Relaxed structures from a DFT study of Sc at the Σ3 (111)[1-10] symmetric tilt grain boundary in bcc Mo

They can include metastable forms and reference structures, such as a clean host or a free molecule. Learned potentials proposed many of the starting structures, and made any amorphous part.

A periodic cell (127 Mo and 1 Sc atoms), relaxed in r2SCAN:
128
Lattice="12.6031 0 0 0 12.6031 0 0 0 12.6031" pbc="T T T"
Sc 0 0 -0.001
Mo 3.149 0.001 0
Mo 6.301 0.001 0
Mo 9.453 0 -0.001
Mo -0.001 3.15 0
Mo 3.156 3.157 0
Mo 6.301 3.152 0
Mo 9.446 3.157 0
Mo 0 6.302 0
Mo 3.151 6.302 0
Mo 6.301 6.302 0
Mo 9.451 6.302 0
Mo 3.156 9.447 0
Mo 9.447 9.447 0
Mo 0 9.454 -0.001
Mo 6.301 9.452 -0.001
Mo 1.604 1.605 1.604
Mo 4.734 1.576 1.574
Mo 7.869 1.575 1.575
Mo 10.999 1.606 1.604
Mo 1.575 4.734 1.574
Mo 4.725 4.726 1.576
Mo 7.877 4.726 1.575
Mo 11.028 4.735 1.575
Mo 1.574 7.87 1.574
Mo 4.725 7.878 1.576
Mo 7.878 7.878 1.575
Mo 11.028 7.87 1.575
Mo 1.605 11 1.603
Mo 4.734 11.029 1.574
Mo 7.869 11.028 1.575
Mo 10.998 10.999 1.605
Mo -0.001 0.001 3.149
Mo 3.146 3.147 3.146
Mo 9.456 3.147 3.147
Mo 3.15 6.302 3.15
Mo 3.146 9.457 3.146
Mo 6.301 9.453 3.15
Mo 9.456 9.457 3.146
Mo 3.156 0 3.156
Mo 6.301 0.001 3.151
Mo 9.446 0 3.156
Mo -0.001 3.157 3.156
Mo 6.301 3.151 3.15
Mo 0 6.302 3.152
Mo 6.301 6.302 3.154
Mo 9.452 6.302 3.15
Mo -0.001 9.447 3.156
Mo 1.575 1.575 4.733
Mo 4.725 1.576 4.724
Mo 7.878 1.576 4.725
Mo 11.028 1.575 4.734
Mo 1.575 4.726 4.725
Mo 4.727 4.729 4.728
Mo 7.874 4.729 4.727
Mo 11.027 4.726 4.725
Mo 1.576 7.878 4.725
Mo 4.728 7.876 4.728
Mo 7.875 7.876 4.728
Mo 11.027 7.878 4.725
Mo 1.574 11.029 4.734
Mo 4.725 11.028 4.725
Mo 7.878 11.028 4.725
Mo 11.028 11.028 4.734
Mo 0 0.001 6.301
Mo 3.151 0.001 6.301
Mo 6.301 0.001 6.301
Mo 9.452 0.001 6.301
Mo 0 3.152 6.301
Mo 3.15 3.151 6.301
Mo 6.301 3.155 6.301
Mo 9.452 3.151 6.301
Mo 0 6.302 6.301
Mo 3.154 6.302 6.301
Mo 6.301 6.302 6.301
Mo 9.448 6.302 6.301
Mo 6.301 9.449 6.301
Mo 0 9.452 6.301
Mo 3.15 9.453 6.301
Mo 9.452 9.453 6.301
Mo 1.575 1.576 7.868
Mo 4.725 1.576 7.877
Mo 7.878 1.576 7.878
Mo 11.028 1.575 7.869
Mo 1.575 4.726 7.878
Mo 4.728 4.728 7.875
Mo 7.875 4.728 7.875
Mo 11.027 4.726 7.877
Mo 1.575 7.878 7.878
Mo 4.728 7.876 7.875
Mo 7.875 7.875 7.875
Mo 11.027 7.878 7.878
Mo 1.574 11.029 7.869
Mo 4.725 11.028 7.877
Mo 7.878 11.028 7.878
Mo 11.028 11.029 7.869
Mo 3.156 0.001 9.446
Mo 9.447 0.001 9.446
Mo 0 3.157 9.446
Mo 6.301 6.302 9.449
Mo 0 9.447 9.447
Mo 0 0.001 9.453
Mo 6.301 0.001 9.451
Mo 3.147 3.147 9.456
Mo 9.457 3.147 9.456
Mo 6.301 3.151 9.453
Mo -0.001 6.302 9.451
Mo 3.15 6.302 9.452
Mo 9.453 6.302 9.453
Mo 3.147 9.457 9.456
Mo 6.301 9.453 9.452
Mo 9.457 9.457 9.457
Mo 1.604 1.605 10.997
Mo 4.734 1.575 11.027
Mo 7.869 1.575 11.028
Mo 10.998 1.604 10.999
Mo 1.575 4.734 11.028
Mo 4.725 4.726 11.028
Mo 7.877 4.726 11.027
Mo 11.028 4.734 11.028
Mo 1.574 7.869 11.028
Mo 4.725 7.878 11.027
Mo 7.877 7.878 11.027
Mo 11.028 7.87 11.029
Mo 1.604 10.998 10.998
Mo 4.734 11.029 11.028
Mo 7.869 11.028 11.028
Mo 10.998 10.999 10.999

A periodic cell (128 Mo and 1 Sc atoms), relaxed in r2SCAN:
129
Lattice="12.6031 0 0 0 12.6031 0 0 0 12.6031" pbc="T T T"
Mo 5.407 7.556 0.905
Mo 4.762 10.998 1.549
Mo 1.539 11.064 1.534
Mo 4.748 1.54 1.562
Mo 7.9 1.529 1.559
Mo 1.589 1.56 1.558
Mo 11.044 1.557 1.564
Mo 7.97 4.631 1.599
Mo 1.57 4.672 1.557
Mo 4.743 4.663 1.567
Mo 11.066 4.7 1.56
Mo 1.482 7.843 1.557
Mo 8 7.862 1.564
Mo 11.051 7.859 1.564
Mo 7.921 11.019 1.564
Mo 11.038 11.013 1.561
Mo 3.932 8.207 2.378
Mo 3.171 0.042 3.14
Mo 12.589 0.011 3.149
Mo 0.005 3.125 3.144
Mo 3.166 3.087 3.145
Mo 6.316 3.115 3.139
Mo 9.461 3.135 3.133
Mo 6.315 6.262 3.131
Mo 9.482 6.278 3.145
Mo 6.331 9.431 3.138
Mo 9.472 9.438 3.14
Mo 6.318 12.58 3.133
Mo 9.462 12.59 3.139
Mo 3.066 6.054 3.244
Mo 12.599 6.27 3.151
Mo 12.572 9.449 3.155
Mo 2.867 9.899 3.447
Mo 1.581 1.573 4.73
Mo 4.753 1.561 4.722
Mo 7.894 1.555 4.707
Mo 11.034 1.56 4.718
Mo 1.563 4.67 4.748
Mo 4.756 4.672 4.741
Mo 7.888 4.709 4.714
Mo 11.036 4.704 4.715
Mo 1.593 7.863 4.72
Mo 7.895 7.856 4.701
Mo 11.043 7.856 4.716
Mo 7.892 11.007 4.705
Mo 11.011 11.016 4.723
Mo 4.757 7.842 4.828
Mo 4.781 11.065 4.772
Mo 1.439 11.136 4.869
Mo 3.162 0.01 6.323
Mo 12.577 0.019 6.338
Mo 0.005 3.138 6.306
Mo 3.166 3.126 6.306
Mo 6.323 3.127 6.285
Mo 9.469 3.132 6.281
Mo 0.021 6.288 6.29
Mo 3.16 6.269 6.316
Mo 6.33 6.274 6.287
Mo 9.472 6.283 6.279
Mo 3.156 9.449 6.341
Mo 6.331 9.44 6.3
Mo 9.464 9.431 6.289
Mo 12.592 9.432 6.323
Mo 6.329 12.587 6.29
Mo 9.461 12.587 6.289
Mo 4.75 4.7 7.847
Mo 7.91 4.697 7.83
Mo 7.902 7.856 7.834
Mo 1.594 1.559 7.879
Mo 4.748 1.556 7.869
Mo 7.894 1.552 7.854
Mo 11.046 1.56 7.868
Mo 1.596 4.703 7.879
Mo 11.053 4.708 7.86
Mo 1.595 7.856 7.872
Mo 4.746 7.859 7.862
Mo 11.049 7.855 7.865
Mo 1.589 11.017 7.903
Mo 4.751 11.013 7.877
Mo 7.905 11.01 7.855
Mo 11.045 11.012 7.869
Mo 0.029 3.131 9.445
Mo 6.323 3.106 9.417
Mo 9.491 3.126 9.422
Mo 0.032 6.283 9.441
Mo 3.165 6.278 9.433
Mo 6.337 6.269 9.382
Mo 9.501 6.292 9.413
Mo 3.171 9.437 9.443
Mo 6.334 9.445 9.405
Mo 9.477 9.426 9.438
Mo 6.325 12.584 9.431
Mo 9.482 12.584 9.431
Mo 3.177 3.135 9.454
Mo 0.022 9.431 9.45
Mo 0.021 12.586 9.454
Mo 3.17 12.589 9.451
Mo 4.71 4.632 10.946
Mo 8.015 4.59 10.897
Mo 4.744 7.864 10.914
Mo 7.964 7.882 10.947
Mo 4.751 1.529 11.013
Mo 7.91 1.53 11.003
Mo 1.604 1.555 11.02
Mo 11.061 1.552 11.019
Mo 1.597 4.708 11.028
Mo 11.083 4.697 11.004
Mo 1.608 7.856 11.021
Mo 11.078 7.855 11.01
Mo 1.603 11.006 11.023
Mo 4.745 11.019 10.993
Mo 7.925 11.04 10.989
Mo 11.059 11.01 11.01
Sc 6.564 5.973 12.351
Mo 6.443 9.577 12.47
Mo 0.024 3.126 12.59
Mo 3.17 3.113 12.599
Mo 6.331 3.072 12.583
Mo 9.498 3.105 12.591
Mo 0.023 6.273 12.584
Mo 3.178 6.261 12.601
Mo 9.533 6.269 12.578
Mo 0.01 9.44 12.584
Mo 3.17 9.43 12.585
Mo 9.508 9.445 12.58
Mo 0.02 12.586 12.586
Mo 3.176 12.579 12.597
Mo 6.329 12.597 12.584
Mo 9.482 12.585 12.589

A periodic cell (119 Mo and 1 Sc atoms), relaxed in r2SCAN with the first 20 atoms held:
120
Lattice="8.9117 0 0 4.4559 7.7178 0 0 0 27.8113" pbc="T T T"
Mo 3.343 1.931 0.007
Mo 7.799 1.931 0.007
Mo 5.571 5.79 0.007
Mo 10.027 5.79 0.007
Mo 1.059 0.777 1.217
Mo 5.514 0.777 1.217
Mo 3.287 4.636 1.217
Mo 7.742 4.636 1.217
Mo 5.517 3.34 1.918
Mo 9.973 3.34 1.918
Mo 7.745 7.199 1.918
Mo 12.201 7.199 1.918
Mo 5.622 3.091 25.906
Mo 10.078 3.091 25.906
Mo 7.85 6.95 25.906
Mo 12.306 6.95 25.906
Mo 1.17 0.511 26.603
Mo 5.626 0.511 26.603
Mo 3.398 4.37 26.603
Mo 7.854 4.37 26.603
Mo 3.286 2.062 2.856
Mo 7.742 2.061 2.856
Mo 5.513 5.92 2.856
Mo 9.97 5.92 2.856
Mo 1.063 0.766 3.788
Mo 5.518 0.765 3.788
Mo 3.29 4.626 3.788
Mo 7.747 4.626 3.788
Mo 5.516 3.344 4.676
Mo 9.972 3.344 4.676
Mo 7.744 7.202 4.675
Mo 12.199 7.203 4.676
Mo 3.29 2.053 5.576
Mo 7.743 2.053 5.576
Mo 5.516 5.911 5.577
Mo 9.972 5.912 5.581
Mo 1.062 0.766 6.496
Mo 5.518 0.765 6.498
Mo 3.289 4.624 6.498
Mo 7.746 4.624 6.498
Mo 5.518 3.337 7.405
Mo 9.974 3.335 7.401
Mo 7.745 7.197 7.402
Mo 12.204 7.197 7.402
Mo 3.293 2.052 8.32
Mo 7.744 2.052 8.32
Mo 5.519 5.908 8.32
Mo 9.975 5.909 8.321
Mo 1.063 0.76 9.22
Mo 5.518 0.752 9.227
Mo 3.283 4.625 9.229
Mo 7.755 4.626 9.228
Mo 5.521 3.326 10.116
Mo 9.978 3.332 10.11
Mo 7.758 7.181 10.113
Mo 12.199 7.181 10.114
Mo 3.301 2.047 11.032
Mo 7.738 2.049 11.029
Mo 5.521 5.896 11.033
Mo 9.978 5.903 11.093
Mo 1.072 0.741 11.926
Mo 5.524 0.737 11.998
Mo 3.284 4.613 11.995
Mo 7.764 4.613 11.992
Mo 5.523 3.324 12.665
Mo 9.975 3.259 12.668
Mo 7.706 7.208 12.69
Mo 12.255 7.215 12.684
Mo 3.374 1.96 13.913
Mo 7.762 1.957 13.91
Mo 5.565 5.731 13.907
Mo 10.034 5.769 14.014
Mo 5.613 3.105 15.094
Mo 10.077 3.256 15.105
Mo 7.958 6.895 15.102
Mo 12.18 6.887 15.103
Sc 1.154 0.541 15.44
Mo 5.615 0.556 15.87
Mo 3.404 4.386 15.887
Mo 7.826 4.386 15.878
Mo 3.419 1.836 16.776
Mo 7.815 1.836 16.771
Mo 5.617 5.641 16.778
Mo 10.073 5.676 16.85
Mo 5.619 3.102 17.711
Mo 10.072 3.065 17.689
Mo 7.816 6.981 17.698
Mo 12.331 6.983 17.695
Mo 1.165 0.524 18.602
Mo 5.62 0.523 18.609
Mo 3.39 4.386 18.614
Mo 7.851 4.386 18.611
Mo 3.398 1.816 19.5
Mo 7.843 1.816 19.5
Mo 5.621 5.663 19.499
Mo 10.078 5.668 19.497
Mo 5.621 3.095 20.419
Mo 10.077 3.098 20.422
Mo 7.853 6.951 20.422
Mo 12.301 6.952 20.422
Mo 1.167 0.518 21.304
Mo 5.622 0.514 21.324
Mo 3.391 4.381 21.326
Mo 7.854 4.381 21.325
Mo 3.395 1.8 22.24
Mo 7.852 1.8 22.239
Mo 5.624 5.661 22.241
Mo 10.079 5.66 22.249
Mo 5.625 3.086 23.146
Mo 10.08 3.08 23.142
Mo 7.848 6.948 23.142
Mo 12.313 6.948 23.142
Mo 1.167 0.52 24.038
Mo 5.623 0.521 24.035
Mo 3.395 4.378 24.036
Mo 7.85 4.378 24.035
Mo 3.399 1.796 24.966
Mo 7.853 1.796 24.966
Mo 5.626 5.653 24.965
Mo 10.082 5.654 24.96

A periodic cell (119 Mo and 1 Sc atoms), relaxed in r2SCAN with the first 20 atoms held:
120
Lattice="8.9117 0 0 4.4559 7.7178 0 0 0 27.8113" pbc="T T T"
Mo 3.343 1.931 0.007
Mo 7.799 1.931 0.007
Mo 5.571 5.79 0.007
Mo 10.027 5.79 0.007
Mo 1.059 0.777 1.217
Mo 5.514 0.777 1.217
Mo 3.287 4.636 1.217
Mo 7.742 4.636 1.217
Mo 5.517 3.34 1.918
Mo 9.973 3.34 1.918
Mo 7.745 7.199 1.918
Mo 12.201 7.199 1.918
Mo 5.622 3.091 25.906
Mo 10.078 3.091 25.906
Mo 7.85 6.95 25.906
Mo 12.306 6.95 25.906
Mo 1.17 0.511 26.603
Mo 5.626 0.511 26.603
Mo 3.398 4.37 26.603
Mo 7.854 4.37 26.603
Mo 3.286 2.06 2.855
Mo 7.742 2.059 2.854
Mo 5.514 5.92 2.855
Mo 9.97 5.919 2.855
Mo 1.062 0.764 3.783
Mo 5.519 0.764 3.783
Mo 3.29 4.625 3.783
Mo 7.747 4.624 3.786
Mo 5.516 3.342 4.672
Mo 9.971 3.342 4.672
Mo 7.744 7.2 4.673
Mo 12.2 7.201 4.675
Mo 3.288 2.052 5.569
Mo 7.745 2.051 5.571
Mo 5.516 5.909 5.571
Mo 9.973 5.909 5.571
Mo 1.066 0.765 6.495
Mo 5.514 0.765 6.495
Mo 3.29 4.617 6.494
Mo 7.746 4.62 6.492
Mo 5.52 3.333 7.394
Mo 9.973 3.333 7.395
Mo 7.747 7.192 7.392
Mo 12.203 7.192 7.394
Mo 3.291 2.047 8.325
Mo 7.748 2.046 8.31
Mo 5.517 5.906 8.31
Mo 9.977 5.906 8.31
Mo 1.06 0.754 9.211
Mo 5.522 0.755 9.21
Mo 3.292 4.618 9.211
Mo 7.747 4.616 9.217
Mo 5.529 3.325 10.104
Mo 9.972 3.325 10.107
Mo 7.751 7.172 10.099
Mo 12.206 7.18 10.11
Mo 3.293 2.038 11.018
Mo 7.751 2.025 11.023
Mo 5.503 5.905 11.024
Mo 9.995 5.902 11.024
Mo 1.069 0.744 11.961
Mo 5.524 0.745 11.959
Mo 3.296 4.604 11.968
Mo 7.755 4.596 11.959
Mo 5.575 3.348 12.68
Mo 9.934 3.343 12.695
Mo 7.752 7.103 12.655
Mo 12.206 7.179 12.689
Sc 3.341 1.926 13.912
Mo 7.798 1.899 13.904
Mo 5.544 5.804 13.921
Mo 10.051 5.804 13.914
Mo 5.668 3.143 15.148
Mo 7.843 6.918 15.123
Mo 12.3 6.968 15.132
Mo 10.01 3.148 15.165
Mo 1.159 0.541 15.861
Mo 5.616 0.54 15.858
Mo 3.387 4.398 15.861
Mo 7.84 4.403 15.864
Mo 3.39 1.82 16.805
Mo 7.844 1.801 16.798
Mo 5.606 5.689 16.8
Mo 10.086 5.692 16.8
Mo 5.623 3.113 17.72
Mo 10.065 3.113 17.723
Mo 7.844 6.961 17.715
Mo 12.301 6.966 17.713
Mo 1.161 0.528 18.612
Mo 5.623 0.528 18.611
Mo 3.392 4.391 18.614
Mo 7.848 4.387 18.606
Mo 3.393 1.814 19.497
Mo 7.848 1.813 19.512
Mo 5.62 5.675 19.512
Mo 10.078 5.676 19.512
Mo 5.622 3.098 20.428
Mo 10.076 3.098 20.43
Mo 7.849 6.955 20.427
Mo 12.305 6.956 20.428
Mo 1.17 0.524 21.327
Mo 5.619 0.524 21.328
Mo 3.394 4.376 21.327
Mo 7.85 4.381 21.33
Mo 3.396 1.802 22.253
Mo 7.851 1.802 22.252
Mo 5.624 5.661 22.251
Mo 10.08 5.662 22.251
Mo 12.308 6.946 23.147
Mo 5.625 3.088 23.15
Mo 10.08 3.088 23.15
Mo 7.852 6.946 23.15
Mo 1.166 0.52 24.04
Mo 5.623 0.521 24.04
Mo 3.395 4.381 24.04
Mo 7.85 4.38 24.037
Mo 3.398 1.796 24.968
Mo 7.854 1.795 24.968
Mo 5.626 5.655 24.968
Mo 10.082 5.655 24.968

A periodic cell (119 Mo and 1 Sc atoms), relaxed in r2SCAN with the first 20 atoms held:
120
Lattice="8.9117 0 0 4.4559 7.7178 0 0 0 27.8113" pbc="T T T"
Mo 3.343 1.931 0.007
Mo 7.799 1.931 0.007
Mo 5.571 5.79 0.007
Mo 10.027 5.79 0.007
Mo 1.059 0.777 1.217
Mo 5.514 0.777 1.217
Mo 3.287 4.636 1.217
Mo 7.742 4.636 1.217
Mo 5.517 3.34 1.918
Mo 9.973 3.34 1.918
Mo 7.745 7.199 1.918
Mo 12.201 7.199 1.918
Mo 5.622 3.091 25.906
Mo 10.078 3.091 25.906
Mo 7.85 6.95 25.906
Mo 12.306 6.95 25.906
Mo 1.17 0.511 26.603
Mo 5.626 0.511 26.603
Mo 3.398 4.37 26.603
Mo 7.854 4.37 26.603
Mo 3.286 2.062 2.857
Mo 7.74 2.062 2.857
Mo 5.513 5.92 2.857
Mo 9.969 5.921 2.863
Mo 1.062 0.766 3.785
Mo 5.517 0.767 3.787
Mo 3.29 4.625 3.787
Mo 7.744 4.625 3.787
Mo 5.514 3.345 4.676
Mo 9.97 3.339 4.679
Mo 7.737 7.206 4.681
Mo 12.203 7.206 4.68
Mo 3.285 2.053 5.582
Mo 7.743 2.053 5.582
Mo 5.514 5.914 5.581
Mo 9.97 5.912 5.573
Mo 1.058 0.768 6.518
Mo 5.515 0.762 6.496
Mo 3.283 4.627 6.498
Mo 7.747 4.627 6.497
Mo 5.515 3.337 7.403
Mo 9.972 3.342 7.401
Mo 7.746 7.194 7.401
Mo 12.196 7.194 7.401
Mo 3.294 2.053 8.322
Mo 7.737 2.054 8.323
Mo 5.516 5.904 8.322
Mo 9.97 5.913 8.326
Mo 1.059 0.761 9.222
Mo 5.515 0.758 9.21
Mo 3.285 4.621 9.214
Mo 7.746 4.622 9.212
Mo 5.517 3.33 10.111
Mo 9.975 3.294 10.125
Mo 7.71 7.203 10.133
Mo 12.236 7.2 10.13
Mo 3.319 2.059 11.047
Mo 7.715 2.059 11.045
Mo 9.973 5.899 10.973
Mo 5.517 5.865 11.053
Mo 5.52 0.766 11.933
Mo 7.73 4.597 11.947
Mo 3.309 4.597 11.953
Sc 1.064 0.742 12.391
Mo 5.516 3.319 12.726
Mo 9.972 3.457 12.722
Mo 7.878 7.113 12.714
Mo 12.071 7.115 12.719
Mo 10.016 5.807 13.811
Mo 3.384 1.943 13.914
Mo 7.746 1.952 13.917
Mo 5.573 5.741 13.918
Mo 10.075 3.057 15.132
Mo 7.788 6.993 15.149
Mo 12.358 6.991 15.14
Mo 5.619 3.105 15.155
Mo 5.618 0.523 15.826
Mo 3.38 4.4 15.828
Mo 7.856 4.401 15.83
Mo 1.159 0.543 15.897
Mo 10.078 5.677 16.728
Mo 3.4 1.821 16.791
Mo 7.843 1.82 16.79
Mo 5.62 5.662 16.795
Mo 5.619 3.103 17.706
Mo 10.075 3.114 17.711
Mo 7.853 6.96 17.711
Mo 12.297 6.96 17.71
Mo 1.167 0.525 18.603
Mo 5.623 0.515 18.594
Mo 3.387 4.388 18.596
Mo 7.86 4.388 18.595
Mo 3.397 1.813 19.502
Mo 7.849 1.813 19.502
Mo 5.623 5.668 19.502
Mo 10.079 5.671 19.5
Mo 5.623 3.094 20.418
Mo 10.079 3.092 20.421
Mo 7.849 6.954 20.421
Mo 12.309 6.954 20.421
Mo 1.168 0.519 21.325
Mo 5.624 0.519 21.323
Mo 3.396 4.378 21.324
Mo 7.852 4.378 21.324
Mo 3.398 1.801 22.245
Mo 7.852 1.801 22.245
Mo 5.625 5.658 22.246
Mo 10.081 5.659 22.241
Mo 5.626 3.086 23.146
Mo 10.081 3.087 23.147
Mo 7.854 6.945 23.147
Mo 12.309 6.945 23.147
Mo 1.167 0.52 24.035
Mo 5.623 0.519 24.035
Mo 3.395 4.379 24.035
Mo 7.852 4.379 24.035
Mo 3.399 1.795 24.966
Mo 7.854 1.796 24.966
Mo 5.626 5.654 24.966
Mo 10.082 5.654 24.967

A periodic cell (119 Mo and 1 Sc atoms), relaxed in r2SCAN with the first 20 atoms held:
120
Lattice="8.9117 0 0 4.4559 7.7178 0 0 0 27.8113" pbc="T T T"
Mo 3.343 1.931 0.007
Mo 7.799 1.931 0.007
Mo 5.571 5.79 0.007
Mo 10.027 5.79 0.007
Mo 1.059 0.777 1.217
Mo 5.514 0.777 1.217
Mo 3.287 4.636 1.217
Mo 7.742 4.636 1.217
Mo 5.517 3.34 1.918
Mo 9.973 3.34 1.918
Mo 7.745 7.199 1.918
Mo 12.201 7.199 1.918
Mo 5.622 3.091 25.906
Mo 10.078 3.091 25.906
Mo 7.85 6.95 25.906
Mo 12.306 6.95 25.906
Mo 1.17 0.511 26.603
Mo 5.626 0.511 26.603
Mo 3.398 4.37 26.603
Mo 7.854 4.37 26.603
Mo 3.284 2.068 2.853
Mo 7.739 2.068 2.856
Mo 5.512 5.926 2.855
Mo 9.968 5.926 2.855
Mo 1.064 0.78 3.791
Mo 5.511 0.78 3.791
Mo 3.288 4.631 3.791
Mo 7.743 4.636 3.789
Mo 5.513 3.358 4.682
Mo 9.967 3.358 4.682
Mo 7.74 7.217 4.68
Mo 12.196 7.217 4.674
Mo 3.283 2.071 5.596
Mo 7.739 2.068 5.578
Mo 5.508 5.933 5.579
Mo 9.969 5.933 5.579
Mo 1.05 0.785 6.493
Mo 5.516 0.785 6.493
Mo 7.739 4.647 6.508
Mo 3.283 4.652 6.493
Mo 5.521 3.37 7.406
Mo 9.956 3.37 7.405
Mo 7.738 7.21 7.408
Mo 12.195 7.221 7.404
Mo 3.282 2.08 8.281
Mo 7.738 2.067 8.315
Mo 5.499 5.947 8.315
Mo 9.977 5.947 8.315
Mo 1.058 0.799 9.229
Mo 5.504 0.799 9.228
Mo 3.281 4.647 9.23
Mo 7.737 4.653 9.244
Mo 5.55 3.386 10.111
Mo 9.93 3.384 10.108
Mo 7.738 7.17 10.114
Mo 12.195 7.218 10.109
Sc 3.283 2.079 11.083
Mo 7.735 2.091 11.062
Mo 5.514 5.945 11.06
Mo 9.959 5.947 11.059
Mo 1.008 0.771 12.027
Mo 5.56 0.769 12.029
Mo 3.282 4.701 12.022
Mo 7.739 4.652 12.041
Mo 5.505 3.373 12.701
Mo 9.965 3.375 12.692
Mo 7.735 7.23 12.712
Mo 12.193 7.227 12.673
Mo 5.569 5.782 13.949
Mo 3.346 1.917 13.98
Mo 7.8 1.929 13.966
Mo 10.027 5.781 13.955
Mo 5.645 3.058 15.124
Mo 10.075 3.06 15.12
Mo 7.862 6.906 15.131
Mo 12.312 6.923 15.101
Mo 1.172 0.491 15.845
Mo 3.401 4.354 15.834
Mo 5.629 0.492 15.853
Mo 7.858 4.353 15.863
Mo 3.404 1.775 16.775
Mo 7.861 1.77 16.784
Mo 5.626 5.633 16.778
Mo 10.093 5.631 16.781
Mo 5.626 3.07 17.707
Mo 10.086 3.069 17.705
Mo 7.856 6.929 17.711
Mo 12.312 6.927 17.702
Mo 1.178 0.49 18.598
Mo 5.63 0.49 18.598
Mo 3.404 4.348 18.598
Mo 7.859 4.35 18.597
Mo 3.402 1.781 19.501
Mo 7.859 1.78 19.5
Mo 5.629 5.64 19.5
Mo 10.088 5.639 19.5
Mo 5.63 3.068 20.42
Mo 10.085 3.069 20.419
Mo 7.857 6.927 20.42
Mo 12.313 6.928 20.418
Mo 1.173 0.497 21.324
Mo 5.63 0.497 21.325
Mo 3.402 4.356 21.324
Mo 7.857 4.356 21.325
Mo 3.401 1.783 22.242
Mo 7.857 1.783 22.244
Mo 5.629 5.641 22.243
Mo 10.086 5.641 22.243
Mo 5.629 3.072 23.146
Mo 10.085 3.072 23.146
Mo 7.857 6.931 23.146
Mo 12.313 6.931 23.146
Mo 1.17 0.51 24.034
Mo 5.626 0.51 24.034
Mo 3.398 4.369 24.034
Mo 7.854 4.369 24.035
Mo 3.4 1.789 24.968
Mo 7.856 1.789 24.967
Mo 5.628 5.649 24.968
Mo 10.084 5.649 24.967

A periodic cell (119 Mo and 1 Sc atoms), relaxed in r2SCAN with the first 20 atoms held:
120
Lattice="8.9117 0 0 4.4559 7.7178 0 0 0 27.8113" pbc="T T T"
Mo 3.343 1.931 0.007
Mo 7.799 1.931 0.007
Mo 5.571 5.79 0.007
Mo 10.027 5.79 0.007
Mo 1.059 0.777 1.217
Mo 5.514 0.777 1.217
Mo 3.287 4.636 1.217
Mo 7.742 4.636 1.217
Mo 5.517 3.34 1.918
Mo 9.973 3.34 1.918
Mo 7.745 7.199 1.918
Mo 12.201 7.199 1.918
Mo 5.622 3.091 25.906
Mo 10.078 3.091 25.906
Mo 7.85 6.95 25.906
Mo 12.306 6.95 25.906
Mo 1.17 0.511 26.603
Mo 5.626 0.511 26.603
Mo 3.398 4.37 26.603
Mo 7.854 4.37 26.603
Mo 3.283 2.067 2.855
Mo 7.739 2.066 2.855
Mo 5.511 5.926 2.855
Mo 9.967 5.926 2.855
Mo 1.058 0.775 3.788
Mo 5.514 0.775 3.788
Mo 3.286 4.634 3.789
Mo 7.742 4.633 3.788
Mo 5.51 3.356 4.676
Mo 9.965 3.356 4.676
Mo 7.737 7.215 4.676
Mo 12.194 7.215 4.676
Mo 3.28 2.068 5.579
Mo 7.736 2.068 5.578
Mo 5.508 5.927 5.578
Mo 9.964 5.927 5.578
Mo 1.051 0.784 6.497
Mo 5.508 0.784 6.497
Mo 3.279 4.643 6.497
Mo 7.735 4.643 6.497
Mo 5.506 3.36 7.402
Mo 9.962 3.36 7.401
Mo 7.734 7.217 7.403
Mo 12.19 7.218 7.403
Mo 3.277 2.076 8.32
Mo 7.732 2.076 8.321
Mo 5.504 5.937 8.322
Mo 9.961 5.937 8.321
Mo 1.047 0.793 9.224
Mo 5.502 0.792 9.224
Mo 3.274 4.649 9.224
Mo 7.731 4.649 9.226
Mo 5.505 3.353 10.115
Mo 9.962 3.354 10.112
Mo 7.734 7.216 10.118
Mo 12.189 7.214 10.12
Mo 3.274 2.08 11.046
Mo 7.728 2.076 11.045
Mo 5.499 5.942 11.038
Mo 9.96 5.944 11.041
Mo 1.047 0.785 11.979
Mo 5.507 0.784 11.987
Mo 3.277 4.644 11.969
Mo 7.733 4.644 11.961
Mo 5.507 3.375 12.694
Mo 9.95 3.372 12.689
Mo 7.726 7.212 12.699
Mo 12.188 7.218 12.717
Mo 3.337 1.939 13.845
Mo 7.795 1.929 13.878
Mo 5.573 5.789 13.863
Mo 10.021 5.789 13.872
Mo 5.639 3.059 15.117
Mo 10.096 3.061 15.11
Mo 7.87 6.919 15.128
Mo 12.32 6.923 15.146
Mo 1.138 0.468 15.794
Mo 5.678 0.472 15.801
Mo 3.41 4.412 15.795
Mo 7.864 4.356 15.784
Sc 3.408 1.785 16.74
Mo 7.869 1.783 16.763
Mo 5.641 5.634 16.762
Mo 10.094 5.632 16.764
Mo 5.676 3.095 17.712
Mo 10.047 3.096 17.709
Mo 7.862 6.889 17.714
Mo 12.317 6.934 17.713
Mo 1.187 0.498 18.593
Mo 5.63 0.499 18.593
Mo 3.409 4.35 18.594
Mo 7.865 4.355 18.578
Mo 3.407 1.787 19.54
Mo 7.864 1.773 19.507
Mo 5.623 5.651 19.507
Mo 10.103 5.651 19.507
Mo 5.644 3.078 20.417
Mo 10.079 3.078 20.415
Mo 7.862 6.919 20.416
Mo 12.317 6.933 20.418
Mo 1.172 0.498 21.329
Mo 5.638 0.498 21.329
Mo 3.405 4.365 21.329
Mo 7.861 4.359 21.314
Mo 3.405 1.785 22.226
Mo 7.86 1.783 22.243
Mo 5.629 5.646 22.243
Mo 10.092 5.646 22.243
Mo 5.632 3.074 23.141
Mo 10.086 3.074 23.141
Mo 7.859 6.933 23.142
Mo 12.315 6.933 23.148
Mo 1.177 0.514 24.032
Mo 5.623 0.514 24.031
Mo 3.4 4.365 24.032
Mo 7.856 4.371 24.034
Mo 3.401 1.79 24.969
Mo 7.857 1.79 24.967
Mo 5.629 5.648 24.968
Mo 10.085 5.648 24.968
